Relaxed structures: Pm-3m ScPd3(100) on Fm-3m Cu(111)

5 cells of ScPd3(100) on 15 of Cu(111), with [02-1] along [3-41]; the film is strained by +4.6% and +0.6% in the plane and −2.6% along its normal. The learned potential PET-MAD placed the film on the substrate, for up to three pairs of terminations. DFT then relaxed up to 6 Å on each side of the interface, with the rest of the substrate held and the rest of the film rigid, and the same atoms of each slab alone.

The interface (90 Cu, 45 Pd and 15 Sc atoms), relaxed in r2SCAN+rVV10:
150
Lattice="-2.5239 8.7432 0 -8.8338 -2.1858 0 0 0 35.84" pbc="T T F"
Cu -7.571 -1.462 6.944
Cu -8.833 0.724 6.944
Cu -6.309 0.724 6.944
Cu -3.785 0.724 6.944
Cu -1.261 0.724 6.944
Cu -10.095 2.909 6.944
Cu -7.571 2.909 6.944
Cu -5.047 2.909 6.944
Cu -2.523 2.909 6.944
Cu -8.833 5.095 6.944
Cu -6.309 5.095 6.944
Cu -3.785 5.095 6.944
Cu -7.571 7.281 6.944
Cu -5.047 7.281 6.944
Cu -2.523 7.281 6.944
Cu -8.834 -0.734 8.971
Cu -6.31 -0.734 8.971
Cu -3.786 -0.734 8.971
Cu -7.572 1.452 8.971
Cu -5.048 1.452 8.971
Cu -2.524 1.452 8.971
Cu -8.834 3.638 8.971
Cu -6.31 3.638 8.971
Cu -3.786 3.638 8.971
Cu -1.262 3.638 8.971
Cu -10.096 5.823 8.971
Cu -7.572 5.824 8.971
Cu -5.048 5.824 8.971
Cu -2.524 5.824 8.971
Cu -3.786 8.009 8.971
Cu -8.829 -2.184 11.004
Cu -7.567 0.002 11.004
Cu -5.043 0.002 11.004
Cu -2.519 0.002 11.004
Cu -8.829 2.188 11.004
Cu -6.305 2.188 11.004
Cu -3.781 2.188 11.004
Cu -1.257 2.188 11.004
Cu -10.091 4.374 11.004
Cu -7.567 4.374 11.004
Cu -5.043 4.374 11.004
Cu -2.519 4.374 11.004
Cu -8.829 6.559 11.004
Cu -6.305 6.559 11.004
Cu -3.781 6.559 11.004
Cu -7.578 -1.455 13.025
Cu -6.309 0.747 13.045
Cu -3.79 0.74 13.025
Cu -1.266 0.739 13.033
Cu -8.823 5.09 13.035
Cu -6.29 5.086 13.043
Cu -7.574 7.287 13.03
Cu -5.052 7.282 13.037
Cu -2.52 7.274 13.027
Cu -8.828 0.746 13.051
Cu -10.073 2.917 13.079
Cu -7.553 2.929 13.085
Cu -5.032 2.934 13.087
Cu -2.516 2.936 13.079
Cu -3.766 5.097 13.058
Cu -6.325 -0.704 15.033
Cu -10.088 5.813 15.025
Cu -7.538 5.81 15.027
Cu -3.781 8.024 15.025
Cu -8.845 -0.715 15.065
Cu -3.799 -0.703 15.06
Cu -7.57 1.468 15.115
Cu -5.048 1.468 15.085
Cu -2.544 1.461 15.063
Cu -5.026 5.813 15.071
Cu -2.497 5.818 15.111
Cu -8.8 3.658 15.159
Cu -6.287 3.663 15.206
Cu -3.769 3.671 15.193
Cu -1.24 3.653 15.157
Cu -8.783 6.559 16.945
Cu -11.287 6.525 17.043
Cu -6.291 6.603 17.023
Cu -3.786 6.592 17.042
Cu -7.63 -0.061 17.149
Cu -5.09 -0.039 17.143
Cu -2.487 -0.032 17.097
Cu -3.809 2.116 17.139
Cu -1.31 2.109 17.128
Cu -6.286 2.145 17.169
Cu -8.758 2.176 17.221
Cu -10.106 4.412 17.174
Cu -7.579 4.432 17.323
Cu -2.442 4.373 17.311
Cu -4.996 4.412 17.375
Pd -0.915 0.089 19.299
Pd -6.524 0.54 19.327
Pd -3.551 3.164 19.391
Pd -9.324 3.506 19.379
Pd -6.336 6.031 19.38
Sc -3.701 0.285 19.498
Sc -9.462 0.737 19.526
Sc -3.414 5.925 19.529
Sc -9.293 6.365 19.461
Sc -6.449 3.301 19.578
Pd -5.211 -1.067 21.26
Pd -8.102 -0.837 21.253
Pd -2.175 1.585 21.31
Pd -5.049 1.784 21.333
Pd -2.028 4.429 21.333
Pd -7.882 4.855 21.326
Pd -10.769 5.092 21.281
Pd -4.843 7.474 21.282
Pd -7.966 1.995 21.354
Pd -4.936 4.635 21.363
Pd -0.781 0.046 23.218
Pd -6.585 0.46 23.227
Pd -3.549 3.104 23.246
Pd -9.372 3.552 23.243
Pd -6.347 6.176 23.23
Sc -3.684 0.253 23.286
Sc -9.49 0.688 23.3
Sc -6.462 3.325 23.309
Sc -3.435 5.96 23.299
Sc -9.242 6.39 23.286
Pd -5.201 -1.049 25.144
Pd -8.103 -0.829 25.145
Pd -2.172 1.574 25.144
Pd -5.075 1.794 25.145
Pd -7.978 2.011 25.144
Pd -2.046 4.417 25.145
Pd -4.949 4.634 25.144
Pd -7.851 4.854 25.145
Pd -10.754 5.071 25.144
Pd -4.822 7.477 25.145
Pd -0.783 0.045 27.046
Pd -6.588 0.482 27.046
Pd -3.56 3.105 27.046
Pd -9.364 3.542 27.046
Pd -6.336 6.165 27.046
Sc -3.684 0.264 27.127
Sc -9.489 0.701 27.127
Sc -6.46 3.324 27.127
Sc -3.431 5.947 27.127
Sc -9.236 6.384 27.127
Pd -5.2 -1.049 28.905
Pd -8.102 -0.829 28.911
Pd -2.171 1.574 28.905
Pd -5.073 1.794 28.911
Pd -7.976 2.011 28.905
Pd -2.044 4.417 28.911
Pd -4.947 4.634 28.905
Pd -7.849 4.854 28.911
Pd -10.752 5.071 28.905
Pd -4.82 7.477 28.911

The strained slab of Pm-3m ScPd3(100) alone (45 Pd and 15 Sc atoms), relaxed in r2SCAN+rVV10:
60
Lattice="-2.5239 8.7432 0 -8.8338 -2.1858 0 0 0 23.04" pbc="T T F"
Pd -0.787 0.052 6.788
Pd -6.592 0.489 6.789
Pd -3.563 3.112 6.789
Pd -9.368 3.549 6.789
Pd -6.34 6.172 6.789
Sc -3.689 0.27 6.864
Sc -9.494 0.707 6.864
Sc -6.465 3.33 6.864
Sc -3.437 5.953 6.864
Sc -9.242 6.39 6.864
Pd -5.204 -1.041 8.642
Pd -8.106 -0.823 8.644
Pd -2.175 1.582 8.642
Pd -5.077 1.8 8.644
Pd -7.98 2.019 8.642
Pd -2.049 4.423 8.644
Pd -4.952 4.642 8.642
Pd -7.854 4.86 8.644
Pd -10.757 5.079 8.642
Pd -4.825 7.483 8.644
Pd -0.787 0.052 10.589
Sc -3.689 0.27 10.638
Pd -6.592 0.489 10.589
Sc -9.494 0.707 10.638
Pd -3.563 3.112 10.589
Sc -6.466 3.33 10.638
Pd -9.368 3.549 10.589
Sc -3.437 5.953 10.638
Pd -6.34 6.172 10.589
Sc -9.242 6.39 10.638
Pd -5.205 -1.042 12.489
Pd -8.107 -0.822 12.491
Pd -2.176 1.581 12.489
Pd -5.078 1.801 12.491
Pd -7.981 2.018 12.489
Pd -2.049 4.424 12.491
Pd -4.952 4.641 12.489
Pd -7.854 4.861 12.491
Pd -10.757 5.078 12.489
Pd -4.825 7.484 12.491
Pd -0.786 0.052 14.392
Pd -6.591 0.489 14.392
Pd -3.563 3.112 14.392
Pd -9.368 3.549 14.392
Pd -6.339 6.172 14.392
Sc -3.687 0.27 14.473
Sc -9.492 0.707 14.473
Sc -6.463 3.33 14.473
Sc -3.434 5.953 14.473
Sc -9.24 6.391 14.473
Pd -5.203 -1.042 16.25
Pd -8.105 -0.822 16.257
Pd -2.174 1.581 16.25
Pd -5.076 1.801 16.257
Pd -7.979 2.018 16.25
Pd -2.047 4.424 16.257
Pd -4.95 4.641 16.25
Pd -7.852 4.861 16.257
Pd -10.755 5.078 16.25
Pd -4.824 7.484 16.257

The interface (90 Cu, 45 Pd and 15 Sc atoms), relaxed in r2SCAN+rVV10:
150
Lattice="-2.5239 8.7432 0 -8.8338 -2.1858 0 0 0 35.84" pbc="T T F"
Cu -7.571 -1.462 6.988
Cu -8.833 0.724 6.988
Cu -6.309 0.724 6.988
Cu -3.785 0.724 6.988
Cu -1.261 0.724 6.988
Cu -10.095 2.909 6.988
Cu -7.571 2.909 6.988
Cu -5.047 2.909 6.988
Cu -2.523 2.909 6.988
Cu -8.833 5.095 6.988
Cu -6.309 5.095 6.988
Cu -3.785 5.095 6.988
Cu -7.571 7.281 6.988
Cu -5.047 7.281 6.988
Cu -2.523 7.281 6.988
Cu -8.834 -0.734 9.015
Cu -6.31 -0.734 9.015
Cu -3.786 -0.734 9.015
Cu -7.572 1.452 9.015
Cu -5.048 1.452 9.015
Cu -2.524 1.452 9.015
Cu -8.834 3.638 9.015
Cu -6.31 3.638 9.015
Cu -3.786 3.638 9.015
Cu -1.262 3.638 9.015
Cu -10.096 5.823 9.015
Cu -7.572 5.824 9.015
Cu -5.048 5.824 9.015
Cu -2.524 5.824 9.015
Cu -3.786 8.009 9.015
Cu -8.829 -2.184 11.048
Cu -7.567 0.002 11.048
Cu -5.043 0.002 11.048
Cu -2.519 0.002 11.048
Cu -8.829 2.188 11.048
Cu -6.305 2.188 11.048
Cu -3.781 2.188 11.048
Cu -1.257 2.188 11.048
Cu -10.091 4.374 11.048
Cu -7.567 4.374 11.048
Cu -5.043 4.374 11.048
Cu -2.519 4.374 11.048
Cu -8.829 6.559 11.048
Cu -6.305 6.559 11.048
Cu -3.781 6.559 11.048
Cu -7.566 -1.439 13.105
Cu -8.805 0.726 13.124
Cu -6.28 0.737 13.13
Cu -3.765 0.746 13.134
Cu -1.248 0.747 13.13
Cu -10.089 2.903 13.075
Cu -7.56 2.899 13.09
Cu -5.027 2.9 13.09
Cu -2.496 2.905 13.108
Cu -8.83 5.096 13.073
Cu -6.307 5.096 13.066
Cu -3.782 5.092 13.085
Cu -7.572 7.297 13.092
Cu -5.047 7.295 13.073
Cu -2.525 7.288 13.068
Cu -3.786 -0.728 15.125
Cu -8.818 3.629 15.091
Cu -6.282 3.62 15.09
Cu -3.749 3.61 15.114
Cu -10.104 5.82 15.082
Cu -7.574 5.829 15.093
Cu -5.057 5.842 15.086
Cu -2.515 5.831 15.094
Cu -3.794 8.007 15.11
Cu -8.814 -0.717 15.229
Cu -6.301 -0.721 15.18
Cu -7.53 1.441 15.199
Cu -5.011 1.47 15.245
Cu -1.223 3.624 15.158
Cu -2.497 1.475 15.261
Cu -4.989 4.404 17.035
Cu -10.032 4.353 17.124
Cu -7.495 4.377 17.068
Cu -2.506 4.417 17.086
Cu -8.91 6.486 17.125
Cu -2.557 8.639 17.125
Cu -2.526 -0.087 17.162
Cu -4.994 -0.046 17.231
Cu -8.829 2.236 17.164
Cu -6.37 6.522 17.157
Cu -3.792 6.509 17.154
Cu -7.501 -0.02 17.339
Cu -6.333 2.241 17.305
Cu -3.782 2.221 17.444
Cu -1.199 2.189 17.466
Pd -5.434 3.905 19.347
Pd -8.381 4.13 19.316
Pd -2.383 6.599 19.307
Pd -5.183 6.845 19.317
Pd -8.045 7.054 19.326
Pd -8.461 -1.453 19.369
Pd -2.576 0.927 19.393
Pd -5.483 1.11 19.399
Pd -8.364 1.303 19.378
Pd -2.456 3.691 19.394
Sc -6.964 -0.212 21.247
Sc -3.995 2.439 21.227
Pd -6.916 2.653 21.248
Sc -9.811 2.872 21.225
Pd -3.871 5.268 21.203
Sc -6.76 5.482 21.165
Pd -9.642 5.71 21.201
Sc -3.694 8.117 21.226
Pd -4.067 -0.419 21.255
Pd -1.048 2.208 21.261
Pd -8.504 -1.511 23.15
Pd -5.487 1.12 23.146
Pd -2.469 3.744 23.141
Pd -5.37 3.966 23.138
Pd -8.273 4.185 23.141
Pd -2.335 6.582 23.133
Pd -5.231 6.792 23.14
Pd -8.129 7.009 23.142
Pd -2.577 0.901 23.152
Pd -8.393 1.339 23.156
Sc -7.003 -0.195 25.033
Sc -3.974 2.428 25.033
Sc -9.779 2.865 25.033
Sc -6.751 5.488 25.033
Sc -3.722 8.111 25.033
Pd -4.098 -0.411 25.06
Pd -1.07 2.212 25.06
Pd -6.875 2.649 25.06
Pd -3.846 5.272 25.06
Pd -9.651 5.709 25.06
Pd -8.516 -1.505 27.006
Pd -2.583 0.9 27.007
Pd -5.487 1.117 27.006
Pd -8.387 1.337 27.007
Pd -2.459 3.74 27.006
Pd -5.359 3.96 27.007
Pd -8.264 4.178 27.006
Pd -2.33 6.583 27.007
Pd -5.235 6.801 27.006
Pd -8.135 7.02 27.007
Sc -6.998 -0.194 28.843
Sc -3.97 2.429 28.843
Sc -9.774 2.866 28.843
Sc -6.746 5.489 28.843
Sc -3.717 8.112 28.843
Pd -4.098 -0.413 28.867
Pd -1.069 2.21 28.867
Pd -6.874 2.647 28.867
Pd -3.845 5.27 28.867
Pd -9.651 5.708 28.867

The strained slab of Pm-3m ScPd3(100) alone (45 Pd and 15 Sc atoms), relaxed in r2SCAN+rVV10:
60
Lattice="-2.5239 8.7432 0 -8.8338 -2.1858 0 0 0 23.04" pbc="T T F"
Pd -8.518 -1.505 6.789
Pd -2.586 0.901 6.782
Pd -5.489 1.118 6.789
Pd -8.391 1.338 6.782
Pd -2.461 3.741 6.789
Pd -5.362 3.961 6.782
Pd -8.266 4.178 6.789
Pd -2.333 6.584 6.782
Pd -5.237 6.801 6.789
Pd -8.138 7.021 6.782
Pd -4.101 -0.41 8.649
Sc -7.004 -0.194 8.565
Pd -1.072 2.213 8.649
Sc -3.976 2.429 8.565
Pd -6.877 2.65 8.649
Sc -9.781 2.866 8.565
Pd -3.848 5.273 8.649
Sc -6.752 5.489 8.565
Pd -9.653 5.71 8.649
Sc -3.723 8.112 8.565
Pd -8.519 -1.504 10.553
Pd -2.586 0.902 10.552
Pd -5.49 1.119 10.553
Pd -8.391 1.339 10.552
Pd -2.461 3.742 10.553
Pd -5.362 3.962 10.552
Pd -8.266 4.179 10.553
Pd -2.334 6.585 10.552
Pd -5.237 6.802 10.553
Pd -8.139 7.022 10.552
Pd -4.1 -0.41 12.45
Sc -7.005 -0.194 12.423
Pd -1.071 2.213 12.45
Sc -3.976 2.429 12.423
Pd -6.876 2.65 12.45
Sc -9.781 2.866 12.423
Pd -3.848 5.273 12.45
Sc -6.752 5.489 12.423
Pd -9.653 5.71 12.45
Sc -3.723 8.112 12.423
Pd -8.518 -1.505 14.396
Pd -2.584 0.901 14.398
Pd -5.489 1.118 14.396
Pd -8.389 1.338 14.398
Pd -2.46 3.741 14.396
Pd -5.36 3.961 14.398
Pd -8.265 4.179 14.396
Pd -2.332 6.584 14.398
Pd -5.237 6.801 14.396
Pd -8.137 7.021 14.398
Sc -7 -0.194 16.233
Sc -3.971 2.429 16.233
Sc -9.776 2.867 16.233
Sc -6.747 5.489 16.233
Sc -3.719 8.113 16.233
Pd -4.099 -0.412 16.258
Pd -1.071 2.211 16.258
Pd -6.876 2.648 16.258
Pd -3.847 5.271 16.258
Pd -9.652 5.708 16.258
